Relaxed structures: P6/mmm TaB2(0001) on Fm-3m SrO(100)

5 cells of TaB2(0001) on 3 of SrO(100), with [1-100] along [001]; the film is strained by +0.2% and −3.5% in the plane and +1.7% along its normal. The learned potential PET-MAD placed the film on the substrate, for up to three pairs of terminations. DFT then relaxed up to 6 Å on each side of the interface, with the rest of the substrate held and the rest of the film rigid, and the same atoms of each slab alone.

The strained slab of P6/mmm TaB2(0001) alone (40 B and 20 Ta atoms), relaxed in r2SCAN+rVV10:
60
Lattice="3.6408 3.6408 0 -7.2816 3.6408 0 0 0 25.6" pbc="T T F"
Ta -0.72 0.725 7.025
Ta -2.904 2.909 7.025
Ta 0.008 3.637 7.025
Ta -5.089 5.094 7.025
Ta -2.176 5.822 7.025
B -2.419 1.209 8.561
B 0.494 1.937 8.561
B -1.206 2.425 8.561
B 1.707 3.153 8.561
B -4.603 3.393 8.561
B -6.303 3.882 8.561
B -1.69 4.121 8.561
B -3.39 4.61 8.561
B -0.477 5.338 8.561
B -3.875 6.306 8.561
Ta -0.72 0.725 10.233
Ta -2.904 2.909 10.233
Ta 0.008 3.637 10.233
Ta -5.089 5.094 10.233
Ta -2.176 5.822 10.233
B 0.492 1.937 11.917
B -1.203 2.425 11.918
B 1.709 3.153 11.918
B -4.605 3.393 11.917
B -6.3 3.881 11.918
B -1.693 4.122 11.917
B -3.388 4.61 11.918
B 1.22 4.85 11.917
B -0.475 5.338 11.918
B -3.877 6.306 11.917
Ta -0.72 0.725 13.6
Ta -2.904 2.909 13.6
Ta 0.008 3.637 13.6
Ta -5.089 5.094 13.6
Ta -2.176 5.822 13.6
B 0.491 1.937 15.273
B -1.204 2.425 15.273
B 1.709 3.153 15.273
B -4.606 3.393 15.273
B -6.301 3.881 15.273
B -1.693 4.121 15.273
B -3.389 4.609 15.273
B 1.22 4.849 15.273
B -0.476 5.338 15.273
B -3.877 6.306 15.273
Ta -0.719 0.722 16.944
Ta -2.903 2.907 16.944
Ta 0.009 3.635 16.944
Ta -5.088 5.091 16.944
Ta -2.175 5.819 16.944
B 0.497 1.935 18.6
B -1.202 2.422 18.6
B 1.71 3.15 18.6
B -4.601 3.392 18.6
B -6.3 3.878 18.6
B -1.688 4.12 18.6
B -3.387 4.607 18.6
B 1.225 4.848 18.6
B -0.474 5.335 18.6
B -3.872 6.304 18.6

The interface (40 B, 21 O, 21 Sr and 20 Ta atoms), relaxed in r2SCAN+rVV10:
102
Lattice="3.6408 3.6408 0 -7.2816 3.6408 0 0 0 43.2" pbc="T T F"
Sr 0 0 6.609
Sr -3.641 3.641 6.609
Sr 0 3.641 6.609
O -1.821 1.816 6.68
O -5.462 5.457 6.68
O -1.821 5.457 6.68
O -0.001 0.001 9.161
Sr -1.82 1.822 9.159
Sr 1.821 1.822 9.159
O -3.642 3.642 9.161
O -0.001 3.642 9.161
Sr -1.82 5.463 9.159
Sr 0 0 11.741
O -1.82 1.82 11.741
O 1.82 1.82 11.741
Sr -3.641 3.641 11.741
Sr 0 3.641 11.741
O -1.82 5.461 11.741
O 0 0 14.315
Sr -1.82 1.82 14.315
Sr 1.82 1.82 14.315
O -3.641 3.641 14.315
O 0 3.641 14.315
Sr -1.82 5.461 14.315
Sr 0 0 16.89
O -1.82 1.82 16.89
O 1.82 1.82 16.89
Sr -3.641 3.641 16.89
Sr 0 3.641 16.89
O -1.82 5.461 16.89
O 0 0.001 19.456
Sr -1.824 1.825 19.463
Sr 1.819 1.823 19.454
O -3.64 3.641 19.466
O -0.001 3.643 19.468
Sr -1.816 5.457 19.46
O -1.821 1.822 21.891
O 1.82 1.823 21.868
O -1.819 5.462 21.885
Sr 0 0.001 22.039
Sr -3.64 3.641 22.092
Sr -0.002 3.645 22.114
B -2.714 1.5 24.995
B 0.205 2.231 25.005
B -1.488 2.726 24.997
B 1.421 3.447 25.005
B -4.894 3.69 25.009
B -6.59 4.175 25.015
B -1.984 4.411 24.997
B -3.68 4.905 25.008
B -0.761 5.635 24.996
B -4.163 6.602 25.016
Ta -1.016 1.028 26.667
Ta -3.188 3.199 26.682
Ta -0.283 3.935 26.686
Ta -5.379 5.39 26.665
Ta -2.457 6.109 26.666
B -2.708 1.501 28.319
B 0.205 2.229 28.314
B -1.492 2.722 28.319
B 1.421 3.45 28.314
B -4.894 3.687 28.312
B -6.591 4.178 28.309
B -1.981 4.415 28.318
B -3.678 4.907 28.312
B -0.766 5.636 28.318
B -4.164 6.599 28.309
Ta -1.008 1.02 29.99
Ta -3.193 3.204 29.99
Ta -0.28 3.932 29.99
Ta -5.377 5.389 29.99
Ta -2.465 6.117 29.99
B -2.709 1.504 31.672
B 0.203 2.232 31.672
B -1.492 2.72 31.673
B 1.421 3.448 31.673
B -4.894 3.688 31.672
B -6.589 4.176 31.673
B -1.981 4.416 31.672
B -3.676 4.904 31.673
B -0.764 5.633 31.673
B -4.166 6.601 31.672
Ta -1.008 1.018 33.369
Ta -3.192 3.203 33.369
Ta -0.28 3.931 33.369
Ta -5.377 5.387 33.369
Ta -2.464 6.115 33.369
B -2.711 1.503 35.025
B 0.202 2.231 35.025
B -1.493 2.719 35.026
B 1.42 3.447 35.026
B -4.895 3.688 35.025
B -6.59 4.176 35.026
B -1.982 4.416 35.025
B -3.677 4.904 35.026
B -0.765 5.632 35.026
B -4.167 6.6 35.025
Ta -1.009 1.019 36.59
Ta -3.194 3.203 36.59
Ta -0.281 3.931 36.59
Ta -5.378 5.388 36.59
Ta -2.465 6.116 36.59

The strained slab of P6/mmm TaB2(0001) alone (40 B and 20 Ta atoms), relaxed in r2SCAN+rVV10:
60
Lattice="3.6408 3.6408 0 -7.2816 3.6408 0 0 0 25.6" pbc="T T F"
B -2.712 1.508 7.032
B 0.2 2.236 7.032
B -1.494 2.726 7.032
B 1.418 3.454 7.032
B -4.897 3.692 7.032
B -6.592 4.183 7.032
B -1.984 4.421 7.032
B -3.679 4.911 7.032
B -0.766 5.639 7.032
B -4.169 6.605 7.032
Ta -1.011 1.025 8.7
Ta -3.196 3.209 8.7
Ta -0.283 3.937 8.7
Ta -5.38 5.394 8.7
Ta -2.468 6.122 8.7
B -2.711 1.507 10.332
B 0.202 2.235 10.332
B -1.496 2.727 10.332
B 1.416 3.455 10.332
B -4.895 3.692 10.332
B -6.593 4.184 10.332
B -1.982 4.42 10.332
B -3.681 4.912 10.332
B -0.768 5.64 10.332
B -4.167 6.604 10.332
Ta -1.011 1.025 11.999
Ta -3.196 3.209 11.999
Ta -0.283 3.938 11.999
Ta -5.38 5.394 11.999
Ta -2.468 6.122 11.999
B -2.712 1.509 13.682
B 0.201 2.237 13.682
B -1.494 2.725 13.682
B 1.418 3.453 13.682
B -4.897 3.693 13.682
B -6.592 4.182 13.682
B -1.984 4.422 13.682
B -3.679 4.91 13.682
B -0.766 5.638 13.682
B -4.168 6.606 13.682
Ta -1.011 1.024 15.379
Ta -3.195 3.208 15.379
Ta -0.283 3.936 15.379
Ta -5.38 5.392 15.379
Ta -2.467 6.121 15.379
B -2.713 1.508 17.034
B 0.199 2.237 17.034
B -1.496 2.724 17.035
B 1.417 3.453 17.035
B -4.898 3.693 17.034
B -6.593 4.181 17.035
B -1.985 4.421 17.034
B -3.68 4.909 17.035
B -0.767 5.637 17.035
B -4.17 6.606 17.034
Ta -1.012 1.024 18.6
Ta -3.196 3.209 18.6
Ta -0.284 3.937 18.6
Ta -5.381 5.393 18.6
Ta -2.468 6.121 18.6
